Relaxed point defects in K3Ca12Bi4Se3Br9 (R32)

Each is one defect in a periodic cell, named by the atoms that it adds and removes. Nearby atoms may have rearranged, and its site needn't be the most stable one. Unless it was free, the lattice is the bulk crystal's, which may come from another functional.

Na in place of one Ca atom (Bi8Br18Ca23K6NaSe6, charge +1), relaxed in r2SCAN:
62
Lattice="8.8567 5.1134 -7.2884 -8.8567 5.1134 -7.2884 0 10.2269 7.2884" pbc="T T T"
K 2.076 14.043 -9.081
Bi -8.837 5.132 -7.261
Br -2.165 8.898 -7.34
Br 2.28 8.993 -7.336
Bi -2.245 16.584 -7.272
Bi -4.359 5.14 -7.238
Br -6.554 8.833 -7.164
Se 4.384 12.712 -7.201
Br 2.157 16.707 -7.229
Br -0.052 12.695 -7.109
Ca 0.154 7.497 -5.91
Ca 2.272 11.428 -5.625
Ca -2.384 11.503 -5.577
Ca -4.308 7.668 -5.52
Ca 4.544 7.779 -5.529
Ca -0.156 15.287 -5.481
Ca -6.531 3.952 -5.41
Ca -2.113 4.03 -5.405
Ca 8.785 7.773 -5.448
Ca 6.581 11.442 -5.384
Ca -4.364 15.254 -5.433
Ca -2.213 19.08 -5.442
K 4.415 15.429 -5.322
Br 2.327 6.502 -3.918
Br 6.632 6.435 -3.77
Br 0.002 17.803 -3.78
Br -6.464 6.452 -3.741
Bi -0.312 9.752 -3.678
Br 2.057 13.84 -3.657
Se -4.343 17.7 -3.666
Se -4.239 2.887 -3.638
Bi -1.857 6.896 -3.612
Bi 4.221 10.214 -3.641
Se 8.63 10.224 -3.585
Bi -2.17 13.877 -3.644
Br -4.428 10.278 -3.543
Br 6.547 14.033 -3.463
Br -6.597 14.053 -3.466
K 4.431 5.072 -1.908
Ca 6.498 8.996 -1.856
Ca -2.248 16.512 -1.916
K 2.314 16.645 -1.95
Ca -2.14 1.447 -1.849
Na -0.033 5.146 -1.78
Ca -4.24 5.273 -1.83
Ca 2.213 8.817 -1.754
Ca 4.449 12.646 -1.788
Ca 8.743 12.745 -1.826
Ca -4.41 12.894 -1.771
Ca -6.546 16.601 -1.815
Ca -0.114 12.793 -1.676
Ca -2.394 8.96 -1.354
Br 2.142 11.435 -0.195
Se -0.057 15.271 -0.101
Bi -2.161 3.923 -0.034
Se 4.414 7.717 -0.014
Br -2.26 11.589 0.004
Br 4.535 15.32 -0.049
Br -0.127 7.906 0.172
K 2.242 13.932 1.808
K 2.083 6.421 1.862
Br -0.035 12.765 3.658
